Relaxed structures: amorphous Ti71Pb20Nb9 oxide

A learned potential made each cell by melting and quenching, and DFT then relaxed it at 0 K.

A cell of the glass, with its volume free (Nb4O67Pb7Ti25), relaxed in r2SCAN+rVV10:
103
Lattice="10.9285 0 0 0 10.9285 0 0 0 10.9285" pbc="T T T"
O 8.226 4.065 0.031
O 5.057 2.419 0.243
O 1.345 10.851 0.317
O 3.094 8.696 0.474
O 10.49 5.295 0.568
Ti 10.59 7.236 0.585
Ti 3.234 6.814 0.791
Pb 6.978 8.51 0.923
Ti 3.256 10.537 0.888
O 5.119 10.565 0.93
Nb 10.489 10.668 0.977
O 1.538 6.415 1.217
Ti 3.448 3.048 1.333
O 4.105 5.097 1.27
Nb 8.552 5.226 1.352
O 6.818 6.279 1.48
O 0.021 8.833 1.605
O 1.628 3.492 1.73
O 3.054 1.339 1.811
Pb 7.356 1.819 1.865
Ti 0.639 4.829 2.217
O 8.972 10.767 2.199
O 4.316 7.372 2.332
Ti 5.606 5.2 2.418
O 9.729 6.852 2.439
O 7.324 4.215 2.65
O 9.775 4.293 2.702
O 2.943 9.955 2.742
O 4.813 3.278 2.827
O 0.376 0.541 2.896
O 1.56 7.842 3.528
Ti 10.678 8.066 3.471
O 6.929 8.91 3.478
O 5.853 0.715 3.573
Ti 3.381 8.273 3.55
Ti 2.113 0.363 3.72
O 8.861 2.003 3.68
O 1.563 5.211 3.777
Ti 9.688 0.375 3.967
O 5.476 5.767 4.118
Ti 4.931 2.199 4.323
Ti 8.78 3.764 4.395
O 3.298 1.478 4.527
O 9.989 9.438 4.463
Nb 6.242 10.036 4.648
O 4.401 9.374 4.797
O 10.659 6.932 5.02
O 6.603 2.973 5.101
O 10.433 3.965 5.133
Ti 1.492 6.369 5.127
O 1.73 10.211 5.093
O 7.929 0.115 5.195
O 3.25 7.22 5.156
O 7.885 5.181 5.25
Ti 6.061 4.799 5.511
O 4.314 3.747 5.57
O 10.502 0.803 5.676
Pb 8.547 7.4 5.897
O 5.565 0.931 6.202
O 1.559 2.599 6.176
O 8.687 2.773 6.262
Ti 7.479 1.422 6.374
Ti 10.676 2.683 6.405
Ti 3.29 8.754 6.371
O 6.537 9.104 6.422
Ti 0.31 10.029 6.496
Ti 2.859 3.736 6.638
O 1.755 5.294 6.606
O 1.566 8.403 6.826
O 5.908 5.709 7.1
O 3.373 10.416 7.214
O 9.965 8.889 7.387
Ti 4.453 0.826 7.666
O 4.367 7.953 7.657
O 8.209 0.858 7.959
O 3.335 2.302 7.958
O 0.708 10.864 7.982
O 10.584 3.372 8.114
O 8.929 6.473 8.142
O 3.613 4.676 8.19
Ti 6.151 8.899 8.19
Pb 8.354 4.199 8.576
Nb 4.905 6.176 8.716
O 5.648 1.991 8.786
O 5.492 10.431 8.759
Ti 9.441 7.995 8.935
O 7.864 9.145 8.952
Pb 1.252 5.249 9.13
Pb 2.047 9.095 9.227
Ti 4.446 3.31 9.404
Ti 8.642 0.024 9.533
Pb 1.23 1.676 9.532
O 5.986 7.489 9.554
O 5.643 4.741 9.689
O 0.253 7.465 9.709
O 3.299 6.56 9.867
O 3.548 0.431 10.021
Ti 5.406 0.731 10.405
O 2.9 3.384 10.445
O 9.792 9.589 10.374
O 7.28 0.364 10.596
O 9.845 1.084 10.645
O 8.845 7.118 10.921

A cell of the glass, with its volume free (Nb2O64Pb7Ti26), relaxed in r2SCAN+rVV10:
99
Lattice="10.828 0 0 0 10.828 0 0 0 10.828" pbc="T T T"
Ti 1.128 6.466 0.04
Ti 9.056 7.029 0.261
O 2.549 7.693 0.295
Ti 3.051 1.27 0.61
O 5.15 1.267 0.581
O 6.585 9.89 0.569
O 4.17 5.642 0.732
Ti 4.557 7.414 0.741
O 1.322 0.827 0.869
Ti 0.514 9.803 0.927
Pb 9.518 1.863 1.023
O 6.847 3.338 0.982
O 6.388 7.335 1.124
O 10.636 8.023 1.163
O 3.242 3.18 1.361
O 0.962 5.333 1.361
Ti 7.632 4.869 1.826
O 8.845 6.438 2.121
Ti 6.768 8.856 2.125
O 4.214 8.451 2.163
O 1.756 9.536 2.371
O 3.321 0.898 2.453
O 10.514 0.002 2.572
O 8.522 9.031 2.64
O 8.757 3.815 2.711
Pb 5.543 1.735 2.83
O 6.247 5.107 2.991
Ti 1.58 0.679 3.092
O 8.183 1.186 3.132
Pb 2.013 4.427 3.089
O 5.893 10.284 3.189
O 0.957 2.359 3.279
O 1.145 7.166 3.341
Nb 10.097 7.558 3.289
Ti 2.715 8.196 3.312
O 6.367 7.908 3.767
Ti 9.202 10.615 3.915
O 3.823 6.731 4.05
Ti 8.97 2.662 4.241
Ti 5.884 6.195 4.373
O 10.224 9.002 4.541
O 9.736 6.419 4.705
O 1.969 0.331 4.863
Nb 5.991 9.531 4.948
O 10.193 3.865 4.991
O 9.802 1.111 5.081
O 2.906 8.766 5.069
O 7.687 10.07 5.328
O 7.797 3.315 5.404
O 7.301 5.956 5.456
Ti 8.848 5.009 5.728
O 4.77 5.34 5.689
O 4.776 10.69 5.8
Pb 0.919 2.276 5.926
Ti 3.667 7.104 5.921
O 5.375 7.989 6.042
O 1.911 6.496 6.295
Ti 2.916 10.37 6.341
Pb 10.773 7.993 6.683
O 5.318 2.884 7.031
Pb 7.08 1.371 7.171
O 0.949 10.064 7.184
O 2.951 1.136 7.291
Ti 5.127 4.703 7.392
O 9.149 5.213 7.482
O 0.814 4.328 7.715
O 3.332 9.106 7.693
O 3.304 4.029 7.752
O 4.039 6.376 7.807
Ti 2.213 5.653 7.945
Ti 3.936 2.287 8.257
O 6.625 5.308 8.255
Pb 6.333 7.695 8.259
O 9.217 10.287 8.283
O 0.335 1.661 8.523
Ti 0.109 10.704 8.669
O 1.686 7.247 8.823
O 6.619 10.041 8.801
O 7.567 3.024 8.884
O 5.318 1.221 8.977
Ti 8.353 4.605 9.049
Ti 0.773 3.37 9.208
Ti 2.77 8.729 9.423
O 4.989 3.655 9.695
O 2.656 2.45 9.818
O 9.999 3.721 9.866
O 1.995 4.954 9.883
O 4.71 8.443 9.946
O 1.131 9.601 9.906
Ti 8.196 10.146 9.874
O 10.316 6.429 9.98
O 8.3 8.289 10.076
Ti 5.329 10.463 10.166
Ti 6.381 2.409 10.347
O 3.44 10.537 10.334
O 7.708 1.081 10.429
Ti 3.553 4.162 10.722
O 8.014 5.447 10.737
O 9.873 10.551 10.788

A cell of the glass, with its volume free (Nb4O65Pb7Ti24), relaxed in r2SCAN+rVV10:
100
Lattice="10.7912 0 0 0 10.7912 0 0 0 10.7912" pbc="T T T"
O 7.023 2.126 0.135
O 5.749 10.537 0.188
O 8.666 9.146 0.254
Pb 8.943 4.175 0.398
Ti 8.054 0.06 0.486
O 1.943 2.228 0.544
Ti 1.545 4.381 0.679
O 2.011 6.19 0.679
O 9.551 1.018 0.945
O 4.462 2.675 0.931
O 9.603 6.515 0.853
Pb 2.329 9.296 0.999
O 6.82 4.743 1.258
O 4.594 5.95 1.547
Ti 6.068 2.975 1.582
O 0.057 3.586 1.586
Ti 9.169 8.044 1.646
O 0.079 9.003 1.674
O 3.607 0.35 1.786
O 7.283 7.449 1.963
Ti 5.439 10.586 2.008
O 7.347 10.374 2.124
Ti 2.956 1.998 2.237
O 2.699 4.022 2.246
O 8.456 2.887 2.525
Nb 10.245 1.953 2.57
Ti 6.57 5.988 2.695
O 4.76 9.009 2.7
O 5.921 1.516 2.774
O 1.324 1.523 2.991
O 5.458 4.034 3.332
Ti 3.735 5.115 3.286
O 9.909 0.205 3.444
O 2.737 6.649 3.449
O 2.144 9.274 3.398
O 8.146 5.435 3.483
Ti 0.211 9.519 3.484
O 9.544 8.275 3.608
Ti 3.597 8.245 3.918
O 3.665 2.114 4.036
O 0.116 5.968 4.142
Ti 8.653 3.752 4.218
O 5.259 6.54 4.161
O 10.26 2.863 4.313
Pb 7.838 10.054 4.516
Nb 5.49 2.48 4.722
O 2.782 4.525 4.809
Ti 9.353 6.729 4.901
O 7.437 2.776 5.045
O 7.603 7.467 5.043
Ti 1.543 5.837 5.207
O 5.706 0.607 5.301
Pb 1.835 2.314 5.449
O 4.518 8.763 5.43
O 0.413 9.715 5.357
O 9.079 4.991 5.749
Ti 5.999 7.241 5.83
O 2.287 7.407 5.845
O 5.172 3.359 6.229
O 10.128 7.549 6.292
Ti 4.996 10.293 6.545
O 3.265 0.418 6.633
O 6.537 9.045 6.676
O 8.876 10.457 6.676
O 1.012 4.997 6.819
O 6.721 5.646 6.795
Nb 10.495 9.377 7.031
O 4.608 6.66 7.128
Nb 8.439 4.497 7.473
Ti 3.015 7.554 7.504
O 3.5 4.376 7.577
O 9.516 3.058 7.717
Ti 5.23 4.83 7.744
O 0.564 0.278 7.817
O 1.448 8.823 7.973
O 3.922 9.191 7.995
O 5.872 0.202 8.136
Ti 7.732 9.791 8.052
Ti 2.364 10.557 8.063
O 6.905 3.518 8.292
Ti 1.899 4.523 8.353
O 9.185 8.744 8.432
O 1.956 2.552 8.583
O 8.913 5.71 8.754
O 2.442 6.424 8.805
Ti 6.539 1.857 9.112
O 4.854 2.339 9.18
O 6.498 8.69 9.18
O 8.044 0.453 9.303
Pb 10.546 1.83 9.299
O 5.198 5.514 9.483
Ti 4.971 9.483 9.622
O 3.12 0.236 9.668
Pb 0.045 6.953 9.669
O 0.529 4.577 9.833
Ti 3.195 2.3 9.969
O 3.045 4.274 10.228
Pb 7.09 6.757 10.204
O 4.203 8.034 10.452
Ti 3.783 6.112 10.729

A cell of the glass, with its volume free (Nb2O62Pb7Ti25), relaxed in r2SCAN+rVV10:
96
Lattice="10.8151 0 0 0 10.8151 0 0 0 10.8151" pbc="T T T"
Ti 0.151 1.724 0.394
O 9.137 2.21 0.507
O 10.181 5.547 0.584
O 2.581 8.795 0.771
O 1.854 1.423 1.196
O 5.194 2.888 1.204
Pb 8.396 8.639 1.243
O 6.074 7.903 1.322
Ti 2.782 10.686 1.269
O 7.135 0.64 1.45
O 0.425 3.381 1.515
O 8.082 4.543 1.622
Ti 6.295 4.34 1.73
O 4.359 0.24 1.882
O 10.153 0.446 1.909
O 2.169 6.248 1.925
Ti 8.624 1.555 2.135
Ti 9.963 4.59 2.116
Ti 5.709 1.401 2.229
Pb 2.637 3.601 2.248
O 0.13 8.372 2.301
Ti 2.226 7.914 2.519
O 5.482 5.593 2.651
O 8.613 7.043 2.854
O 2.017 9.99 2.934
O 6.837 2.75 3.116
O 9.333 2.979 3.248
Ti 5.632 7.415 3.181
Ti 0.163 10.162 3.153
O 3.999 8.078 3.253
O 10.77 5.597 3.501
Ti 9.983 7.407 3.838
O 6.859 8.759 3.776
O 5.739 0.417 3.968
O 8.339 0.697 3.978
O 1.427 7.623 4.31
O 9.8 9.301 4.375
O 3.988 2.344 4.477
O 1.707 3.772 4.471
O 0.552 0.44 4.624
O 3.389 5.761 4.576
Ti 1.563 5.688 4.666
Nb 8.092 2.776 4.768
Ti 7.192 10.204 4.755
O 5.966 6.52 4.943
O 8.003 4.517 5.284
Ti 5.043 1.238 5.466
O 9.403 6.743 5.621
Pb 2.386 9.353 5.614
Ti 2.673 2.917 5.809
Ti 10.039 0.029 5.853
O 6.61 2.083 5.881
O 9.529 2.099 5.889
Ti 4.5 5.863 6
Ti 7.376 6.093 6.178
O 5.702 10.163 6.167
O 8.296 10.349 6.298
O 1.146 5.961 6.381
O 3.525 1.169 6.672
O 3.574 4.197 6.733
O 4.177 7.51 6.744
O 0.368 9.594 6.733
O 7.194 7.937 6.841
O 1.248 2.707 6.985
O 5.98 5.299 7.1
Ti 10.286 6.197 7.169
Ti 5.468 8.71 7.322
Ti 10.023 2.6 7.661
O 10.201 0.657 7.814
O 8.394 5.994 7.841
O 10.518 4.483 8.015
O 4.139 9.738 8.19
O 8.4 2.701 8.296
O 10.233 7.614 8.333
Pb 7.499 0.613 8.393
Ti 3.856 0.867 8.583
Ti 8.163 7.799 8.574
O 5.413 1.612 8.731
Ti 1.576 3.56 8.685
Nb 10.753 9.762 8.699
O 1.653 8.816 8.894
Pb 4.78 4.004 9.021
O 6.338 8.456 9.032
O 2.906 2.359 9.1
O 8.929 9.435 9.223
O 2.353 4.912 9.528
O 0.238 2.61 9.552
Ti 3.221 8.934 9.736
O 4.188 7.375 9.903
Pb 8.543 4.611 9.994
O 0.313 10.813 10.197
O 3.371 10.757 10.232
O 7.915 7.058 10.256
Ti 5.917 7.118 10.532
Pb 1.191 6.554 10.589
O 5.975 5.291 10.801

A cell of the glass, with its volume free (Nb4O65Pb7Ti24), relaxed in r2SCAN+rVV10:
100
Lattice="10.8734 0 0 0 10.8734 0 0 0 10.8734" pbc="T T T"
Ti 0.047 7.811 0.056
Ti 5.906 8.74 0.149
O 8.417 0.794 0.4
Pb 2.942 1.787 0.75
O 10.1 6.224 0.689
O 1.775 7.904 0.662
Ti 6.582 1.191 0.779
O 7.772 5.456 0.791
O 9.476 8.641 0.783
O 2.861 10.176 0.885
Nb 9.949 1.416 1.144
O 10.017 3.408 1.238
O 7.016 2.932 1.293
O 4.601 8.114 1.326
Ti 8.492 7.224 1.421
O 4.913 4.529 1.616
O 6.952 8.394 1.741
O 10.784 0.009 2.012
Ti 6.779 4.541 2.042
Ti 2.782 8.702 2.092
O 6.403 0.336 2.364
O 1.379 1.878 2.949
O 4.245 1.596 3.043
O 8.889 1.575 2.974
Ti 5.512 7.957 3.039
Ti 4.121 5.315 3.128
O 6.001 6.188 3.058
O 3.35 6.99 3.077
O 8.927 7.232 3.122
O 2.853 3.98 3.186
Pb 0.666 4.749 3.213
O 1.482 9.198 3.251
O 4.152 9.526 3.329
Pb 8.662 9.876 3.368
O 7.921 4.368 3.487
Ti 5.167 0.144 3.731
Ti 0.986 0.179 3.656
O 6.539 9.258 4.033
Ti 2.853 2.149 4.137
Ti 8.407 2.701 4.233
O 6.513 2.46 4.621
O 10.111 3.564 4.561
O 2.544 0.434 4.665
O 10.762 0.719 4.981
O 4.572 4.992 4.957
O 1.904 5.722 5.08
Pb 8.755 5.981 5.067
O 5.144 7.623 5.09
Pb 2.727 8.135 5.348
O 1.573 3.142 5.492
O 5.514 0.077 5.57
O 3.921 2.694 5.707
O 8.255 9.869 5.795
Ti 10.763 2.339 5.934
O 8.792 2.044 6.041
Nb 6.199 9.178 6.018
O 6.841 4.786 6.146
Nb 5.745 3.194 6.161
Nb 2.831 4.548 6.158
Ti 5.521 6.16 6.389
O 7.189 7.345 6.437
O 3.584 6.518 6.826
O 10.807 6.875 6.862
O 4.613 8.993 7.108
O 9.863 3.855 7.282
O 4.595 4.395 7.362
O 10.816 10.055 7.406
Ti 8.813 10.1 7.479
O 0.597 1.797 7.606
O 6.637 2.362 7.643
O 1.689 4.784 7.742
O 6.98 9.533 7.909
Ti 8.506 2.538 7.968
Ti 10.378 5.442 8.047
Ti 0.341 8.291 7.997
O 5.689 6.72 8.246
O 2.204 8.433 8.222
O 9.192 8.467 8.343
O 9.036 0.839 8.45
Ti 7.59 7.422 8.427
Ti 3.922 7.514 8.405
Pb 5.04 0.166 8.602
O 8.684 5.944 8.581
Ti 0.497 0.534 8.819
O 2.345 0.226 9.246
O 0.374 6.862 9.312
Ti 1.92 5.011 9.541
O 8.468 3.399 9.611
O 3.254 6.275 9.605
O 0.043 4.513 9.743
O 4.259 8.895 9.76
O 0.481 9.42 9.828
Pb 5.18 4.166 9.985
Ti 2.406 9.477 10.1
O 2.884 3.693 10.159
O 7.106 7.651 10.171
O 0.166 1.384 10.441
O 6.237 10.434 10.59
O 5.115 1.861 10.657
Ti 9.367 4.489 10.833

A cell of the glass, with its volume free (Nb4O67Pb7Ti25), relaxed in r2SCAN+rVV10:
103
Lattice="10.9292 0 0 0 10.9292 0 0 0 10.9292" pbc="T T T"
O 9.943 6.403 0.121
O 4.803 6.104 0.213
Ti 10.246 8.293 0.315
O 4.34 9.852 0.313
O 0.061 10.502 0.509
Pb 8.308 2.188 0.712
Ti 4.804 8.099 0.678
Nb 4.991 0.858 0.964
O 10.745 2.067 1.019
Nb 1.17 3.417 1.245
O 7.596 6.165 1.189
O 8.757 8.642 1.178
O 6.755 10.916 1.306
O 2.826 4.632 1.438
O 0.665 8.044 1.541
O 4.93 2.495 1.744
Ti 9.341 5.487 1.794
O 3.269 7.794 1.935
O 0.168 4.751 1.986
O 5.888 8.172 2.143
Ti 0.482 0.632 2.166
O 2.038 10.543 2.283
O 8.561 3.868 2.442
O 1.816 2.175 2.467
Ti 7.675 7.818 2.52
Ti 2.812 6.158 2.562
O 4.822 0.122 2.812
Pb 5.911 4.483 2.773
Nb 1.408 8.905 3.037
O 9.336 6.663 3.118
O 10.71 10.049 3.067
O 7.604 1.438 3.217
Ti 6.651 10.83 3.286
O 7.751 9.339 3.618
O 10.317 1.474 3.663
O 4.12 5.791 3.692
O 1.542 6.776 3.761
Ti 8.945 2.559 3.943
O 7.056 6.562 3.888
Pb 3.719 1.777 4.049
O 2.946 9.159 4.321
Pb 5.096 7.947 4.525
O 9.923 4.139 4.696
O 5.729 3.171 4.861
O 0.645 8.779 4.94
Ti 8.48 6.129 5.06
Pb 9.756 10.324 5.164
O 5.935 10.833 5.166
O 1.423 2.496 5.444
O 8.351 2.163 5.627
Ti 0.912 6.951 5.557
O 10.156 6.631 5.765
O 7.648 4.758 5.965
Ti 2.332 9.506 5.999
O 3.206 0.416 6.062
Nb 0.143 3.807 6.101
O 1.427 5.16 6.099
Ti 6.764 2.907 6.283
O 7.8 7.2 6.361
Pb 3.796 4.69 6.589
O 5.246 6.712 6.552
O 0.866 10.583 6.641
O 4.1 9.104 6.657
Ti 5.139 10.87 6.802
Ti 1.658 1.324 6.905
O 1.958 7.787 6.906
O 5.747 1.634 7.295
O 10.827 2.165 7.285
Ti 6.851 5.944 7.326
O 5.91 4.18 7.613
O 2.769 2.649 7.704
O 10.088 4.438 7.696
O 6.188 9.545 7.889
Ti 5.033 8.127 7.98
O 7.837 2.731 8.333
O 3.995 0.07 8.54
O 3.102 5.755 8.587
Ti 9.575 2.698 8.65
O 0.257 6.687 8.71
O 5.801 6.555 8.796
O 1.534 0.809 9.041
O 8.117 6.024 8.967
Ti 1.932 7.33 8.95
Ti 6.063 2.996 9.219
Ti 9.859 5.561 9.282
O 3.787 8.347 9.314
O 9.668 1.014 9.451
Ti 2.803 2.293 9.482
O 1.501 9.19 9.471
O 9.818 9.121 9.595
O 4.255 3.483 9.723
Ti 0.023 10.617 9.669
Ti 3.088 10.261 9.793
Pb 7.472 10 9.965
O 9.75 3.854 10.132
O 6.022 1.449 10.245
O 1.752 3.6 10.275
O 6.726 4.178 10.431
Ti 3.274 5.205 10.364
Ti 6.681 6.097 10.419
O 2.093 6.547 10.645
O 6.389 8.057 10.599
O 3.246 1.062 10.89
